Crystal record: CaCd2Al2Se6 (P1)

This crystal was derived from Mg3Al2Se6 (R3; itself a constructed crystal) by replacing 33.3% of the Mg by Ca in an ordered pattern, then replacing Mg by Cd.

Method
The geometry is from r2SCAN (our DFT code, 500 eV cutoff). Single-point runs followed with the hybrid HSE06 (our DFT code). Values from PBEsol (our DFT code) follow a separate relaxation.

Computing times, on virtual CPUs of a shared AMD EPYC server
Method | k-points | One run
r2SCAN (our DFT code) | 4×4×4 | 2.7 min on 1 CPU
PBEsol (our DFT code) | 4×4×4 | 98 s on 1 CPU
r2SCAN+D3(BJ) (our DFT code) | 4×4×4 | 1.7 min on 1 CPU
MS1 (VASP) | 4×4×4 | not given
HSE06 (our DFT code) | 2×2×2 | 72 s on 1 CPU
DD-r2SCANH (our DFT code) | 2×2×2 | 1.8 min on 1 CPU
One run is the wall time to compute the 11-atom cell from scratch, at fixed geometry with those k-points, plus any analysis of its bands, orbitals and charges, which differs between methods. One run of DD-r2SCANH (our DFT code) leaves out the run for its permittivity.

Structure
Triclinic, P1 (No. 1), with a = 7.470 Å, b = 7.486 Å, c = 7.745 Å, α = 90.1°, β = 117.7°, γ = 119.5°
Ca (0.656, 0.977, 0.941)
Cd (0.015, 0.704, 0.025), (0.300, 0.285, 0.003)
Al (0.342, 0.189, 0.524), (0.002, 0.499, 0.525)
Se (0.595, 0.320, 0.884), (0.236, 0.598, 0.891), (0.902, 0.921, 0.792), (0.993, 0.209, 0.376), (0.225, 0.816, 0.431), (0.597, 0.413, 0.402)

Ca has 4 Se at 2.76 to 2.91 Å; Al has 4 Se at 2.36 to 2.48 Å; Cd has 4 Se at 2.54 to 2.70 Å.

Properties
Property | r2SCAN | HSE06 | PBEsol
Band gap (eV) | 2.17 | 2.60 | 1.63
Formation energy (eV/atom) | −1.070 | n/a | −0.858
Volume per atom (Å³) | 28.97 | n/a | 28.06
Mean static permittivity | 9.2 | n/a | 10.1
Bulk modulus (GPa) | n/a | n/a | 30
Harmonic-mean electron mass (m_e) | 0.251 | n/a | 0.217

In r2SCAN the gap is indirect; the valence edge is mainly Se p.

Stability
At 0 K, r2SCAN finds no imaginary vibration at the zone centre.